Relaxed structures: amorphous Si52Y39Al9 oxide

A learned potential made each cell by melting and quenching, and DFT then relaxed it at 0 K.

A cell of the glass, with its volume free (Al3O65Si19Y15), relaxed in r2SCAN+rVV10:
102
Lattice="11.0829 0 0 0 11.0829 0 0 0 11.0829" pbc="T T T"
O 2.215 5.78 0.258
Si 0.712 5.199 0.638
Si 4.923 9.338 0.644
Si 0.158 10.39 0.599
O 4.2 10.746 0.561
O 8.598 7.988 0.703
Y 8.181 10.165 0.831
O 0.564 0.894 0.873
O 8.177 1.497 0.928
O 5.736 2.6 0.867
Y 10.085 2.602 0.887
O 10.838 6.447 0.986
Al 4.081 3.119 1.259
O 6.574 6.12 1.597
O 2.96 1.884 1.866
O 8.754 4.141 1.867
O 0.618 4.186 1.941
Y 4.078 6.616 1.899
O 10.804 9.512 1.875
O 5.246 8.69 2.113
Y 8.754 6.246 2.313
O 4.305 4.357 2.442
O 2.675 8.287 2.539
Y 6.669 4.034 2.564
O 7.592 10.628 2.854
O 2.014 5.911 3.239
Si 2.742 1.297 3.381
Y 0.764 8.123 3.447
Si 0.677 4.976 3.459
O 10.576 6.05 3.601
O 3.621 0.013 3.658
O 6.805 2.123 3.653
Si 7.757 0.818 3.779
O 9.388 1.225 3.845
O 1.123 1.081 3.877
Y 4.116 9.075 3.935
O 7.467 5.658 3.997
O 4.85 6.622 4.165
O 3.319 2.454 4.388
Si 10.743 0.645 4.578
O 1.017 3.911 4.607
Y 3.314 4.742 4.61
O 10.619 10.097 4.645
Si 6.129 5.834 4.851
O 5.539 4.301 5.012
O 2.226 8.63 5.161
O 7.068 0.439 5.303
Y 5.322 2.145 5.523
O 10.55 7.815 5.631
O 8.342 9.367 5.879
O 5.7 9.337 6.038
Si 9.99 9.28 5.963
O 10.838 1.146 6.105
Y 1.686 2.26 6.106
O 1.995 6.113 6.168
O 6.544 6.49 6.254
Si 7.076 10.236 6.284
Si 2.409 7.666 6.419
O 3.506 0.778 6.525
O 3.114 3.794 6.683
O 4.023 7.504 6.688
Si 4.976 8.603 7.344
O 10.38 9.782 7.424
O 6.191 2.197 7.472
Al 2.236 4.99 7.556
Y 10.694 6.888 7.629
Si 7.119 6.746 7.706
O 1.658 8.045 7.785
O 6.82 10.751 7.806
O 8.593 7.247 7.89
Si 3.436 0.102 7.972
O 0.743 2.543 8.12
O 3.969 9.618 8.094
O 0.589 4.941 8.152
O 6.053 7.88 8.33
Y 10.816 0.497 8.548
Si 6.11 1.003 8.509
O 9.368 4.31 8.461
O 2.014 0.219 8.721
O 6.889 5.451 8.701
O 3.093 5.6 8.944
O 4.526 0.82 8.971
Si 10.858 3.605 8.95
Si 8.164 4.71 9.451
O 11.053 7.543 9.696
O 10.087 2.276 9.76
O 6.853 1.071 9.931
Y 2.115 8.053 9.913
O 7.549 3.54 10.354
Si 3.415 4.971 10.378
O 8.656 5.895 10.449
O 0.167 4.222 10.553
O 10.017 10.488 10.584
O 3.232 3.387 10.772
Y 6.528 7.039 10.803
Al 9.816 7.206 10.816
Y 2.631 0.791 10.923
O 1.525 9.857 10.946
O 4.78 5.502 10.97
O 4.134 8.073 10.982
O 6.384 9.332 10.977
Si 7.05 2.18 11.08

A cell of the glass, with its volume free (Al3O62Si19Y13), relaxed in r2SCAN+rVV10:
97
Lattice="11.0798 0 0 0 11.0798 0 0 0 11.0798" pbc="T T T"
O 3.02 5.008 -0.001
Y 6.997 6.736 0.135
O 10.646 5.783 0.163
O 10.793 0.247 0.334
O 2.685 7.6 0.393
Y 7.161 2.723 0.521
Y 1.74 1.336 0.598
O 0.264 8.323 0.626
O 8.932 7.647 0.701
O 5.061 6.325 0.818
Si 7.258 10.129 0.786
Si 3.473 6.279 0.876
O 2.275 10.199 0.944
O 6.557 0.462 1.105
O 8.822 10.137 1.15
Si 10.349 7.09 1.16
Si 1.806 8.697 1.219
O 5.22 3.515 1.28
O 0.894 3.381 1.436
O 6.525 8.823 1.388
Y 4.498 10.545 1.69
Si 10.056 10.964 1.779
O 3.314 1.365 2.153
O 9.546 1.32 2.289
O 3.215 5.93 2.456
O 7.002 6.288 2.501
O 7.816 3.297 2.635
O 4.365 8.629 2.647
O 10.321 6.786 2.728
O 1.82 8.244 2.79
O 10.95 10.17 2.788
Al 5.984 7.835 2.947
Si 0.738 3.668 3.008
Y 5.196 4.8 3.087
Si 9.007 2.407 3.33
O 10.205 3.548 3.501
Y 8.645 5.469 3.528
Al 3.385 7.413 3.481
Si 3.112 1.896 3.675
O 1.082 5.092 3.72
O 1.641 2.585 3.8
O 5.333 0.051 3.936
O 7.015 8.744 3.993
O 4.39 2.812 4.14
O 4.98 6.776 4.161
Y 0.065 8.509 4.193
O 2.876 0.559 4.612
O 8.487 1.786 4.698
O 6.635 4.334 4.932
Y 6.364 1.839 5.015
O 2.333 7.061 4.993
O 9.334 9.493 5.044
Si 4.178 10.777 5.009
O 8.777 6.969 5.075
Si 8.06 8.454 5.122
Si 1.421 5.627 5.21
O 3.782 9.235 5.323
O 2.446 4.558 5.855
O 0.116 6.105 5.981
O 1.179 9.124 5.996
Si 2.575 8.383 6.135
O 4.756 0.432 6.372
Si 6.29 4.686 6.481
O 7.461 8.618 6.626
O 7.253 0.426 6.838
O 4.757 5.269 6.872
Y 9.181 10.398 7.006
O 7.205 5.821 7.128
O 6.335 3.183 7.186
Si 3.275 4.506 7.248
Y 5.532 7.532 7.228
Y 9.434 6.551 7.313
O 3.356 7.791 7.371
Si 5.846 0.152 7.546
O 3.83 3.001 7.608
O 9.88 8.582 7.951
O 5.586 9.763 8.15
Si 5.235 2.77 8.385
O 2.367 5.01 8.428
O 5.538 1.22 8.721
O 10.231 4.764 8.921
O 9.885 11.051 9.019
O 5.842 7.673 9.449
O 8.749 6.77 9.489
O 5.468 3.601 9.742
Si 5.741 9.266 9.722
O 0.33 2.11 9.88
Y 1.19 4.155 10.016
Y 9.639 8.974 10.021
Si 10.128 1.168 10.102
Si 9.399 5.402 10.135
O 7.324 9.707 10.216
O 8.754 1.84 10.506
O 2.939 2.541 10.456
O 4.723 9.972 10.67
Al 4.158 3.645 10.988
O 8.177 4.741 10.987

A cell of the glass, with its volume free (Al3O65Si19Y15), relaxed in r2SCAN+rVV10:
102
Lattice="11.058 0 0 0 11.058 0 0 0 11.058" pbc="T T T"
O 6.522 5.002 0.05
Y 10.886 4.516 0.172
O 8.111 7.051 0.172
O 1.301 8.963 0.384
O 2.125 4.168 0.487
O 0.316 6.635 0.549
O 6.536 2.427 0.656
O 3.099 7.109 0.818
O 5.984 8.743 0.773
Si 7.746 5.641 0.913
O 8.935 4.585 1.081
Si 1.537 7.54 1.147
Al 0.517 10.387 1.162
O 10.908 1.05 1.363
O 6.697 0.034 1.538
O 10.103 9.48 1.689
Y 3.709 0.574 1.917
Si 6.69 1.598 2.055
Si 2.035 3.771 2.158
O 0.411 3.81 2.322
Si 6.223 9.488 2.261
O 2.442 2.234 2.456
O 7.417 5.906 2.484
O 1.682 10.645 2.521
O 8.025 2.046 2.79
O 1.547 7.64 2.772
O 5.318 1.948 2.874
O 3.093 4.701 2.911
O 7.732 9.274 2.906
O 4.955 10.256 3.039
Y 3.609 6.808 3.137
Si 9.294 9.734 3.094
O 5.634 8.044 3.162
Y 8.703 4.114 3.311
Y 0.45 1.49 3.478
O 9.525 0.162 3.683
Al 6.566 6.701 3.805
O 5.21 5.686 4.104
O 10.031 8.717 4.131
Y 1.176 9.218 4.345
Y 4.977 3.625 4.393
O 7.115 3.528 4.648
O 10.113 5.313 4.635
O 9.974 2.759 4.758
O 1.332 3.607 5.034
O 3.21 8.317 5.002
Y 8.168 1.446 5.068
O 0.863 0.189 5.184
O 7.409 7.112 5.226
Y 5.361 9.532 5.172
Si 10.869 4.037 5.287
O 7.302 10.497 5.625
Y 9.564 7.292 5.707
O 4.525 0.296 5.825
O 3.131 5.877 6.054
O 0.586 7.913 6.143
O 3.894 2.832 6.297
Si 3.441 7.414 6.378
O 9.481 0.185 6.766
Al 0.222 0.252 6.811
Si 4.698 1.504 6.837
O 6.269 2.105 6.82
O 4.969 7.847 6.75
Y 2.287 4.138 6.938
O 10.882 4.299 6.936
Si 8.152 10.261 7.047
O 8.47 8.68 7.222
O 8.863 5.958 7.38
Y 6.844 6.86 7.409
O 8.474 3.35 7.459
O 6.156 4.789 7.514
Si 0.988 8.407 7.649
O 0.895 1.663 7.67
Si 6.853 3.374 7.709
O 2.584 7.87 7.725
O 0.943 10 7.681
Si 9.518 4.58 7.868
O 7.227 10.88 8.2
O 4.299 1.152 8.369
O 0.15 7.725 8.818
O 2.228 3.28 9.116
Si 1.336 1.879 9.184
O 6.615 2.897 9.282
O 3.185 5.574 9.348
O 3.823 9.717 9.33
O 9.93 4.648 9.383
O 6.096 7.552 9.53
Si 3.748 0.213 9.595
Y 3.83 7.672 9.792
O 2.24 0.775 9.942
Y 6.978 0.386 10.205
O 0.113 2.26 10.187
Si 3.06 4.241 10.196
O 8.048 9.38 10.329
Y 10.175 8.471 10.52
O 10.769 10.658 10.467
O 4.435 3.544 10.628
O 8.745 1.411 10.702
Si 6.039 3.519 10.663
Si 7.02 8.211 10.682
O 4.623 0.548 10.923
Si 10.251 1.07 10.926

A cell of the glass, with its volume free (Al3O65Si19Y15), relaxed in r2SCAN+rVV10:
102
Lattice="10.9324 0 0 0 10.9324 0 0 0 10.9324" pbc="T T T"
Si 8.827 2.689 0.188
O 1.764 9.584 0.227
O 5.495 10.171 0.298
O 7.498 3.6 0.402
O 0.901 6.943 0.535
O 10.222 3.446 0.553
O 3.376 7.389 0.696
O 2.434 1.897 0.878
Si 1.932 8.15 0.949
Si 9.065 8.573 0.907
O 1.837 4.283 0.987
O 8.6 7.027 1.232
O 8.545 1.583 1.428
O 7.94 9.565 1.489
O 6.224 5.84 1.71
Y 6.123 2.57 1.821
Si 2.773 3.191 1.8
Y 0.043 5.382 1.825
O 10.321 8.851 1.903
Si 5.197 10.18 1.889
O 0.138 0.846 1.997
O 4.272 3.721 1.962
O 3.725 10.822 1.974
Si 9.712 1.375 2.588
Al 7.679 6.282 2.551
Y 4.37 6.681 2.601
O 1.789 8.564 2.565
O 5.345 8.785 2.624
O 6.193 0.291 2.71
O 8.915 5.06 2.847
O 2.161 5.935 2.934
Al 7.735 10.327 3.02
Y 1.817 0.122 3.114
Si 0.25 8.433 3.206
O 2.303 2.62 3.31
O 9.844 2.799 3.38
O 7.146 3.216 3.612
O 9.014 0.378 3.683
O 10.713 6.973 3.705
Si 8.61 3.775 3.784
O 7.225 6.757 4.138
O 0.279 9.607 4.289
O 7.437 9.353 4.448
O 0.865 4.357 4.524
Si 2.135 5.51 4.466
O 4.136 7.671 4.498
O 3.708 4.985 4.699
Si 1.512 2.819 4.774
O 0.738 1.426 4.89
Y 5.125 9.537 4.863
O 3.042 10.446 4.96
Si 7.482 7.906 5.223
O 8.939 4.283 5.337
O 4.86 2.079 5.546
Al 4.111 3.6 5.728
Y 10.474 6.23 5.846
O 1.799 6.411 5.766
Y 10.233 10.892 5.783
O 2.463 3.102 6.042
O 8.846 7.747 6.056
Y 4.298 6.668 6.285
O 6.212 8.012 6.251
Si 2.612 10.274 6.508
O 6.072 0.09 6.605
O 9.258 1.868 6.623
Si 8.941 3.429 6.75
O 5.172 4.609 6.771
Si 4.899 1.151 6.863
O 3.391 8.83 6.966
O 1.092 10.21 6.993
O 3.478 0.462 7.323
O 7.461 3.435 7.445
O 9.98 4.402 7.543
O 9.333 10.154 7.739
Si 6.4 4.628 7.841
O 10.33 6.886 7.993
O 7.13 6.013 8.085
Y 7.818 0.802 8.16
O 5.217 2.051 8.207
Y 8.284 8.136 8.334
O 3.903 6.75 8.514
Si 3.321 8.26 8.531
Si 10.278 5.484 8.819
O 1.83 8.137 9.04
O 6.918 9.963 9.01
Y 0.337 9.801 9.208
O 5.749 4.249 9.333
O 0.758 4.889 9.339
O 4.3 9.287 9.347
O 1.391 0.742 9.54
Si 4.723 2.937 9.521
O 3.236 3.576 9.537
O 8.935 1.916 9.71
O 9.15 5.562 9.922
Si 5.861 9.226 9.952
Y 2.54 5.795 10.131
O 6.48 7.77 10.122
Y 1.028 2.74 10.244
O 9.458 8.783 10.278
Y 7.129 5.719 10.598
Y 3.241 0.241 10.66
O 5.034 1.954 10.751
